Relaxed structures: CoAl(110) on W2C(101) (ζ-Fe2N structure)

The metal film is strained to fit the substrate, and the learned potential PET-MAD placed it. DFT then relaxed the substrate's upper half and the film's two nearest planes, with the rest of the film rigid.

The interface (32 Al, 24 C, 32 Co and 48 W atoms), relaxed in r2SCAN+rVV10:
136
Lattice="-7.0126 6.0644 0 -7.0126 -6.0644 0 0 0 28.2082" pbc="T T F"
C -4.879 -2.286 5.5
C -4.879 3.778 5.5
C -8.389 -3.821 5.686
W -6.372 -3.797 5.741
C -8.369 -0.767 5.712
C -1.356 -0.767 5.712
C -8.389 2.243 5.686
W -6.372 2.267 5.741
W -6.339 -0.765 5.763
W -6.339 5.299 5.763
W -10.357 -0.906 6.175
W -3.344 -0.906 6.175
W -10.374 2.391 6.168
W -3.362 2.391 6.168
W -8.213 -2.298 7.194
W -8.21 0.742 7.227
W -1.197 0.743 7.227
W -8.213 3.766 7.194
C -10.305 0.749 7.456
C -3.292 0.749 7.456
W -12.389 0.762 7.699
W -5.376 0.762 7.699
W -5.358 -2.315 7.8
W -5.358 3.75 7.8
W -10.125 -0.756 8.939
W -3.112 -0.756 8.939
W -10.127 2.262 8.934
W -3.115 2.262 8.934
C -8.67 -2.296 9.223
C -12.188 -0.734 9.216
C -5.175 -0.734 9.216
C -8.67 3.768 9.223
W -7.198 -3.777 9.523
W -7.24 -0.745 9.477
W -7.198 2.287 9.523
W -7.24 5.319 9.477
W -5.04 -2.336 10.614
W -5.041 3.734 10.617
W -11.998 0.723 10.725
W -4.994 0.73 10.723
C -7.08 -5.311 10.96
C -7.087 0.737 10.963
C -10.585 2.275 11.032
C -3.576 2.28 11.025
W -2.151 0.753 11.248
W -9.124 -2.282 11.275
W -9.175 0.743 11.26
W -9.126 3.782 11.279
W -7.018 -3.76 12.411
W -7.041 2.294 12.405
W -6.953 -0.747 12.468
W -6.96 5.339 12.463
C -5.518 -2.304 12.608
C -5.546 3.785 12.597
C -9.022 -0.769 12.763
W -4.089 -0.723 12.834
C -2.005 -0.738 12.768
W -11.116 -0.705 12.881
W -10.991 2.349 13.084
W -4.016 2.366 13.063
W -8.809 -2.357 14.147
W -8.967 0.73 14.226
W -1.945 0.859 14.184
W -8.798 3.828 14.218
C -3.952 0.696 14.358
W -12.983 0.658 14.532
C -10.963 0.67 14.504
W -5.944 0.783 14.48
W -5.84 -2.322 14.647
W -5.973 3.686 14.586
C -7.364 -3.766 14.736
C -7.495 2.239 14.704
Al -3.791 0.439 16.434
Co -10.76 0.461 16.448
Co -2.013 -1.109 16.507
Al -8.982 -1.033 16.494
Co -8.018 1.257 16.495
Al -9.934 2.708 16.55
Co -9.839 -3.369 16.564
Co -7.324 -2.656 16.614
Al -8.097 -4.934 16.678
Co -4.682 -1.862 16.709
Al -11.566 -1.85 16.714
Co -13.346 -0.377 16.678
Al -5.48 -4.104 16.798
Al -6.399 -0.376 16.756
Co -5.523 2.001 16.756
Al -7.293 3.497 16.797
Al -8.579 -3.003 18.646
Al -3.297 -1.452 18.645
Al -9.435 0.812 18.587
Co -6.821 -4.526 18.694
Al -5.953 -2.23 18.701
Co -10.287 -1.452 18.657
Co -7.718 -0.723 18.673
Al -12.046 0.045 18.67
Co -5.043 0.053 18.686
Co -2.444 0.791 18.652
Al -6.816 1.556 18.695
Co -11.171 2.333 18.7
Al -4.164 2.322 18.656
Co -8.59 3.072 18.678
Co -5.925 3.846 18.734
Al -7.7 5.348 18.678
Al -8.124 -4.885 20.694
Al -5.494 -4.127 20.694
Co -9.877 -3.369 20.694
Co -7.247 -2.611 20.694
Al -11.63 -1.853 20.694
Co -4.618 -1.853 20.694
Al -9 -1.095 20.694
Co -1.988 -1.095 20.694
Co -13.383 -0.337 20.694
Al -6.371 -0.337 20.694
Co -10.754 0.421 20.694
Al -3.741 0.422 20.694
Co -8.124 1.18 20.694
Co -5.494 1.938 20.694
Al -9.877 2.696 20.694
Al -7.247 3.454 20.694
Co -6.809 -4.506 22.687
Al -8.562 -2.99 22.687
Al -5.932 -2.232 22.687
Co -10.315 -1.474 22.687
Al -3.303 -1.474 22.687
Co -7.686 -0.716 22.687
Al -12.069 0.042 22.687
Co -5.056 0.042 22.687
Al -9.439 0.8 22.687
Co -2.426 0.801 22.687
Al -6.809 1.559 22.687
Co -11.192 2.317 22.687
Al -4.179 2.317 22.687
Co -8.562 3.075 22.687
Co -5.932 3.833 22.687
Al -7.686 5.349 22.687

The substrate's slab alone (24 C and 48 W atoms), relaxed in r2SCAN+rVV10:
72
Lattice="-7.0126 6.0644 0 -7.0126 -6.0644 0 0 0 28.2082" pbc="T T F"
C -4.879 -2.286 5.5
C -4.879 3.778 5.5
C -8.389 -3.821 5.686
W -6.372 -3.797 5.741
C -8.369 -0.767 5.712
C -1.356 -0.767 5.712
C -8.389 2.243 5.686
W -6.372 2.267 5.741
W -6.339 -0.765 5.763
W -6.339 5.299 5.763
W -10.357 -0.906 6.175
W -3.344 -0.906 6.175
W -10.374 2.391 6.168
W -3.362 2.391 6.168
W -8.213 -2.298 7.194
W -8.21 0.742 7.227
W -1.197 0.743 7.227
W -8.213 3.766 7.194
C -10.305 0.749 7.456
C -3.292 0.749 7.456
W -12.389 0.762 7.699
W -5.376 0.762 7.699
W -5.358 -2.315 7.8
W -5.358 3.75 7.8
W -10.125 -0.756 8.939
W -3.112 -0.756 8.939
W -10.127 2.262 8.934
W -3.115 2.262 8.934
C -8.67 -2.296 9.223
C -12.188 -0.734 9.216
C -5.175 -0.734 9.216
C -8.67 3.768 9.223
W -7.198 -3.777 9.523
W -7.24 -0.745 9.477
W -7.198 2.287 9.523
W -7.24 5.319 9.477
W -5.049 -2.303 10.667
W -12.001 0.723 10.724
W -4.988 0.723 10.724
W -5.049 3.761 10.667
C -7.088 -5.313 10.939
C -7.088 0.751 10.939
C -10.609 2.278 11.041
C -3.597 2.278 11.041
W -9.171 0.751 11.243
W -2.159 0.751 11.243
W -9.182 -2.264 11.262
W -9.182 3.801 11.262
W -7.01 -3.796 12.44
W -7.01 2.268 12.44
W -6.942 -0.696 12.473
W -6.942 5.369 12.473
C -5.54 -2.271 12.693
C -9.016 -0.727 12.739
C -2.004 -0.727 12.739
C -5.54 3.793 12.693
W -11.087 -0.723 12.958
W -4.074 -0.723 12.958
W -11.055 2.35 13.102
W -4.043 2.35 13.102
W -8.781 -2.454 13.936
W -8.781 3.611 13.936
W -8.956 0.863 14.107
W -1.944 0.863 14.107
W -12.971 0.701 14.482
C -10.94 0.706 14.532
W -5.958 0.701 14.482
C -3.927 0.706 14.532
W -6.189 -2.277 14.584
W -6.189 3.788 14.584
C -7.452 -3.9 14.833
C -7.452 2.165 14.833

The strained film alone (32 Al and 32 Co atoms), relaxed in r2SCAN+rVV10:
64
Lattice="-7.0126 6.0644 0 -7.0126 -6.0644 0 0 0 28.2082" pbc="T T F"
Al -8.802 -1.752 16.825
Al -6.173 -0.994 16.825
Al -3.543 -0.236 16.825
Al -0.913 0.522 16.825
Al -12.309 1.28 16.825
Al -9.679 2.038 16.825
Al -7.049 2.796 16.825
Al -4.419 3.554 16.825
Co -7.049 -3.268 17.048
Co -4.42 -2.51 17.048
Co -10.556 -0.236 17.048
Co -7.926 0.522 17.048
Co -5.296 1.28 17.048
Co -2.666 2.038 17.048
Co -8.802 4.312 17.048
Co -6.173 5.07 17.048
Co -6.611 -5.164 18.991
Al -8.364 -3.648 18.972
Al -5.735 -2.89 18.972
Co -10.118 -2.132 18.991
Al -3.105 -2.132 18.972
Co -7.488 -1.374 18.991
Al -11.871 -0.616 18.972
Co -4.858 -0.616 18.991
Al -9.241 0.142 18.972
Co -2.228 0.142 18.991
Al -6.611 0.9 18.972
Co -10.994 1.658 18.991
Al -3.981 1.658 18.972
Co -8.364 2.416 18.991
Co -5.735 3.174 18.991
Al -7.488 4.691 18.972
Co -7.05 -3.269 20.993
Co -4.42 -2.511 20.993
Al -8.803 -1.753 20.993
Al -6.173 -0.995 20.993
Co -10.556 -0.237 20.993
Al -3.544 -0.237 20.993
Co -7.926 0.521 20.993
Al -0.914 0.521 20.993
Al -12.309 1.279 20.993
Co -5.297 1.279 20.993
Al -9.68 2.037 20.993
Co -2.667 2.037 20.993
Al -7.05 2.795 20.993
Al -4.42 3.553 20.993
Co -8.803 4.311 20.993
Co -6.173 5.069 20.993
Co -6.612 -5.164 22.985
Al -8.365 -3.648 22.985
Al -5.735 -2.89 22.985
Co -10.118 -2.132 22.985
Al -3.105 -2.132 22.985
Co -7.488 -1.374 22.985
Al -11.871 -0.616 22.985
Co -4.858 -0.616 22.985
Al -9.241 0.142 22.985
Co -2.229 0.142 22.985
Al -6.612 0.9 22.985
Co -10.995 1.658 22.985
Al -3.982 1.658 22.985
Co -8.365 2.416 22.985
Co -5.735 3.174 22.985
Al -7.488 4.69 22.985
